Relaxed surfaces of AsGaTe2 (R-3m)

Miller indices refer to the conventional cell with roughly a = 4.2 Å, c = 20.5 Å. A slab's termination, or an adsorbate's site, needn't be the most stable one. Unless it was free, the lattice is the bulk crystal's, which may come from another functional.

A (2 1 -3 13) slab (11 As, 11 Ga and 22 Te atoms), relaxed in r2SCAN+rVV10 with the first 16 atoms held:
44
Lattice="9.3186 0 0 2.7923 10.6599 0 0 0 25.3183" pbc="T T F"
Te 3.744 9.597 10.711
As 6.526 10.495 10.98
Te 6.516 0.734 11.249
Ga 9.324 1.626 11.495
Te 2.813 2.518 11.741
As 5.596 3.416 12.01
Te 8.378 4.315 12.279
Ga 1.867 5.207 12.525
Te 4.675 6.098 12.771
As 7.457 6.997 13.04
Te 10.239 7.895 13.308
Ga 3.729 8.787 13.554
Te 6.536 9.679 13.8
As 9.319 10.578 14.069
Te 9.309 0.816 14.338
Ga 2.798 1.708 14.584
Te 4.589 7.672 7.236
Ga 7.252 8.645 7.576
Te 10.298 9.446 7.573
As 3.573 10.034 8.037
Te 3.802 0.673 8.244
Ga 6.561 1.291 8.463
Te 9.314 2.488 8.677
As 2.568 3.145 9.125
Te 5.644 4.234 9.216
Ga 8.35 5.008 9.561
Te 1.867 5.997 9.693
As 4.557 6.661 9.772
Ga 10.236 8.659 10.247
Te 7.528 7.855 10.309
Te 5.634 2.673 14.848
As 8.278 3.495 15.199
Te 1.897 4.434 15.341
Ga 4.633 5.401 15.505
Te 7.5 6.249 15.905
As 10.113 7.079 15.869
Te 3.76 8.067 16.483
Ga 6.405 8.909 16.519
Te 9.364 9.864 16.879
As 12.015 10.584 16.895
Te 2.864 0.988 17.436
Ga 5.598 1.823 17.6
Te 8.549 2.851 17.888
As 1.793 3.437 17.862

A (1 1 -2 15) slab (20 As, 20 Ga and 40 Te atoms), relaxed in r2SCAN+rVV10:
80
Lattice="12.499 0 0 1.3879 14.361 0 0 0 25.6572" pbc="T T F"
Ga 6.868 13.835 7.203
Te 8.199 0.485 7.455
Te 9.005 7.686 7.527
Te 1.376 2.336 7.885
Te 2.101 9.504 7.912
As 11.384 1.406 8.034
As 12.021 8.56 8.035
Ga 4.157 3.207 8.446
Ga 4.868 10.368 8.411
Te 6.934 4.171 8.546
Te 7.602 11.306 8.557
As 9.681 5.537 8.865
As 10.358 12.742 8.871
Te 12.56 6.11 8.968
Te 13.276 13.294 8.961
Ga 2.042 0.074 9.462
Ga 2.744 7.227 9.471
Te 4.808 0.737 9.724
Te 5.564 7.912 9.691
As 7.62 1.877 9.821
As 8.423 8.907 9.885
Te 10.472 2.669 10.254
Te 11.179 9.841 10.276
Ga 1.493 10.667 10.423
Ga 0.787 3.47 10.48
Te 3.455 4.503 10.886
Te 4.148 11.685 10.856
As 6.317 5.267 11.031
As 7.025 12.437 11.077
Te 9.052 6.424 11.323
Te 9.735 13.605 11.318
Ga 11.196 0.095 11.503
Ga 11.91 7.277 11.521
Te 1.364 1.088 12.038
Te 2.062 8.259 12.053
As 4.915 9.094 12.078
As 4.142 2.126 12.274
Te 6.986 2.972 12.47
Te 7.703 10.13 12.512
Ga 9.753 3.849 12.842
Ga 10.412 11.113 12.816
Te 12.462 4.832 13.145
Te 13.179 11.99 13.187
As 3.524 12.837 13.383
As 2.751 5.868 13.58
Te 5.604 6.703 13.604
Te 6.302 13.874 13.62
Ga 8.255 7.685 14.136
Ga 7.581 0.506 14.155
Te 10.429 1.358 14.339
Te 11.113 8.538 14.334
As 0.64 2.526 14.58
As 1.349 9.695 14.626
Te 3.518 3.277 14.802
Te 4.211 10.459 14.772
Ga 6.173 4.296 15.234
Ga 6.879 11.492 15.177
Te 8.986 5.121 15.381
Te 9.693 12.293 15.403
As 11.742 6.056 15.772
As 12.545 13.085 15.836
Te 2.858 14.225 15.934
Te 2.102 7.05 15.966
Ga 4.236 0.527 16.195
Ga 4.922 7.735 16.186
Te 6.889 1.668 16.696
Te 7.605 8.852 16.689
As 9.806 2.22 16.786
As 10.484 9.425 16.792
Te 12.563 3.656 17.1
Te 13.231 10.792 17.111
Ga 2.798 4.594 17.246
Ga 3.509 11.755 17.212
As 8.143 6.402 17.622
As 8.781 13.556 17.623
Te 5.565 5.458 17.745
Te 6.29 12.627 17.772
Te 11.16 7.276 18.13
Te 10.578 0.116 18.202
Ga 0.798 1.128 18.455

A (20-25) slab (14 As, 14 Ga and 28 Te atoms), relaxed in r2SCAN+rVV10:
56
Lattice="4.165 0 0 0 29.7712 0 0 0 25.8091" pbc="T T F"
Ga 0 9.448 7.298
Te 2.082 11.392 7.484
Te 0 26.224 7.469
As 2.082 27.924 8.043
Te 0 0.618 8.243
As 0 13.47 8.354
Te 2.082 15.468 8.503
Ga 2.082 2.583 8.821
Te 0 4.75 8.99
Ga 0 17.586 9.084
Te 2.082 19.574 9.092
As 2.082 6.596 9.764
As 0 21.543 9.893
Te 0 8.73 10.104
Te 2.082 23.604 10.093
Ga 2.082 10.783 10.245
Ga 0 25.613 10.216
Te 2.082 27.706 10.726
As 0 0.084 10.828
Te 0 12.859 10.917
As 2.082 15.002 11.238
Te 2.082 2.046 11.603
Ga 0 4.072 11.716
Te 0 16.933 11.82
Ga 2.082 18.983 11.858
Te 2.082 6.123 12.43
Te 0 20.984 12.508
As 0 8.171 12.905
As 2.082 23.057 12.905
Te 0 25.13 13.301
Te 2.082 10.22 13.379
Ga 2.082 27.131 13.951
Te 0 29.18 13.989
Ga 0 12.271 14.093
Te 2.082 14.296 14.206
As 2.082 1.34 14.571
Te 0 3.483 14.892
As 0 16.258 14.982
Te 2.082 18.408 15.083
Ga 2.082 5.559 15.565
Ga 0 20.501 15.594
Te 0 7.612 15.705
Te 2.082 22.51 15.716
As 0 24.571 15.916
As 2.082 9.746 16.045
Te 2.082 26.539 16.717
Ga 0 28.528 16.725
Te 0 11.592 16.819
Ga 2.082 13.759 16.988
Te 2.082 0.874 17.306
As 0 2.873 17.455
Te 0 15.725 17.567
As 2.082 18.189 17.766
Te 2.082 4.951 18.325
Te 0 19.889 18.341
Ga 0 6.894 18.511

A (10-17) slab (7 As, 7 Ga and 14 Te atoms), relaxed in r2SCAN+rVV10 with the first 12 atoms held:
28
Lattice="4.165 0 0 -2.0825 10.8256 0 0 0 29.5597" pbc="T T F"
Te 2.082 4.407 11.667
As 0 2.413 12.221
Te 2.082 0.419 12.774
Ga 2.082 9.228 13.355
Te 0 7.212 13.936
As 2.082 5.217 14.489
Te 0 3.223 15.043
Ga 2.082 1.206 15.624
Te 2.082 10.016 16.205
As 0 8.021 16.758
Te 2.082 6.027 17.312
Ga 0 4.011 17.892
Te -0.002 9.725 7.27
As 2.079 7.988 7.847
Te -0.001 5.606 8.11
Ga 2.081 3.9 8.87
Te -0.001 1.65 9.406
As -0.003 10.642 9.9
Te 2.082 8.428 10.499
Ga -0.001 6.398 10.84
Te 2.083 1.965 18.547
As 2.077 10.794 19.208
Te -0.001 8.728 19.636
Ga 2.082 6.726 20.047
Te 0.001 4.774 20.871
As 2.082 2.905 21.061
Te -0.004 0.67 21.847
Ga -0.004 9.562 22.444

A (2 0 -2 11) slab (8 As, 8 Ga and 16 Te atoms), relaxed in r2SCAN+rVV10 with the first 12 atoms held:
32
Lattice="4.165 0 0 -2.0825 18.9831 0 0 0 24.2744" pbc="T T F"
Te 2.082 9.398 10.34
Ga 0 7.327 10.676
Te 2.082 5.255 11.011
As 0 3.209 11.323
Te 2.082 1.163 11.634
Ga 2.082 18.075 11.969
Te 0 16.003 12.305
As 2.082 13.957 12.616
Te 0 11.911 12.928
Ga 2.082 9.84 13.263
Te 0 7.768 13.599
As 2.082 5.722 13.91
Te 0 10.978 7.248
As 2.082 9.155 7.679
Te 0 6.86 7.77
Ga 2.082 5.034 8.189
Te 0 2.721 8.436
As 2.082 0.933 8.943
Te 2.082 17.566 9.017
Ga 0 15.828 9.441
Te 2.082 13.534 9.648
As 0 11.674 9.891
Te 0 3.578 14.152
Ga 2.082 1.586 14.506
As 0 16.604 14.962
Te 2.082 18.497 14.987
Te 2.082 14.366 15.424
Ga 0 12.432 15.68
As 0 8.389 16.238
Te 2.082 10.235 16.221
Te 2.082 6.02 16.69
Ga 0 4.094 17.083

A (2 0 -2 17) slab (11 As, 11 Ga and 22 Te atoms), relaxed in r2SCAN+rVV10 with the first 18 atoms held:
44
Lattice="4.165 0 0 -2.0825 24.5605 0 0 0 26.4949" pbc="T T F"
Ga 0 11.666 11.13
Te 0 2.841 11.365
As 2.082 18.557 11.63
Te 2.082 9.712 11.894
Ga 2.082 0.887 12.13
Te 0 16.622 12.365
As 0 7.778 12.63
Te 2.082 23.493 12.894
Ga 2.082 14.668 13.13
Te 2.082 5.843 13.365
As 0 21.559 13.63
Te 0 12.714 13.894
Ga 0 3.889 14.13
Te 2.082 19.624 14.365
As 2.082 10.779 14.63
Te 2.082 1.935 14.894
Ga 0 17.67 15.13
Te 0 8.845 15.365
Ga 0 5.674 7.165
Te 2.082 3.8 7.915
Ga 0 19.497 8.19
As 0 1.688 8.884
Te 2.082 17.662 8.946
Ga 2.082 8.703 9.116
Te 0 24.437 9.281
Te 0 6.814 9.867
As 0 15.534 9.879
Te 2.082 13.706 10.282
Ga 2.082 22.493 10.275
As 2.082 4.693 10.533
Te 0 20.581 10.934
Te 2.082 15.69 15.861
As 2.082 24.353 15.867
Ga 2.082 6.702 16.033
Te 0 22.581 16.486
As 0 13.532 16.679
Te 0 4.962 16.868
Ga 2.082 20.38 17.093
Te 2.082 11.774 17.256
As 2.082 2.792 17.409
Te 0 18.682 17.87
Te 0 1.057 18.244
As 2.082 16.402 18.445
Te 0 14.736 19.226

A (1 2 -3 14) slab (11 As, 11 Ga and 22 Te atoms), relaxed in r2SCAN+rVV10:
44
Lattice="9.3186 0 0 0 11.0195 0 0 0 25.1936" pbc="T T F"
Te 3.781 0.074 7.199
Ga 1.103 10.208 7.768
As 5.651 4.711 7.968
Te 7.462 9.471 8.025
Te 3.038 4.03 8.105
As 4.832 9.104 8.597
Ga 0.019 3.317 8.716
Te 6.559 2.405 8.912
Te 1.844 7.8 9.17
As 3.716 1.66 9.517
Ga 8.346 7.259 9.612
Te 0.907 0.917 10.072
Te 5.6 6.256 10.168
Ga 7.527 10.96 10.434
As 2.841 5.372 10.595
Te 4.71 10.313 11.027
Te 9.304 4.697 11.197
Ga 6.568 3.815 11.427
As 1.962 9.232 11.447
Te 3.743 3.135 12.072
Te 8.373 8.665 12.14
As 0.942 2.361 12.597
Ga 5.601 7.871 12.597
Te 7.459 1.588 13.122
Te 2.828 7.077 13.054
As 9.24 6.51 13.747
Ga 4.634 0.908 13.766
Te 1.897 0.026 13.996
Te 6.492 5.43 14.167
As 8.361 10.37 14.599
Ga 3.675 4.782 14.76
Te 5.602 9.486 15.026
Te 0.976 3.806 15.122
Ga 2.856 8.483 15.582
As 7.486 3.063 15.677
Te 0.039 7.942 16.023
Te 4.643 2.318 16.281
Ga 1.865 1.406 16.478
As 6.37 6.639 16.596
Te 8.164 0.693 17.088
As 5.551 0.011 17.226
Te 3.74 6.271 17.169
Ga 0.781 5.534 17.426
Te 7.42 4.649 17.994

A (11-29) slab (7 As, 7 Ga and 14 Te atoms), relaxed in r2SCAN+rVV10 with the first 10 atoms held:
28
Lattice="7.214 0 0 -1.2023 9.2407 0 0 0 24.6057" pbc="T T F"
Ga 0 7.525 10.571
Te 1.202 4.85 10.943
As 2.405 2.201 11.338
Te 2.405 8.792 11.733
Ga 3.607 6.117 12.105
Te 4.809 3.442 12.477
As 6.012 0.793 12.872
Te 6.012 7.385 13.268
Ga 0 4.71 13.64
Te 1.202 2.035 14.011
Te -0.066 3.876 7.245
Ga 1.112 1.347 7.707
Te 1.146 7.643 7.917
As 2.04 5.182 8.369
Te 3.647 2.268 8.695
Ga 3.391 8.865 9.076
Te 4.83 6.303 9.463
As 5.828 3.77 9.634
Te 0.05 0.869 10.331
As 1.141 8.702 14.331
Te 2.459 5.943 14.805
Ga 3.659 3.329 15.051
Te 4.921 0.637 15.66
As 4.958 7.431 15.811
Te 6.113 4.519 16.414
Ga 0.045 1.928 16.655
Te 0.093 8.322 17.032
As 1.092 5.842 17.128
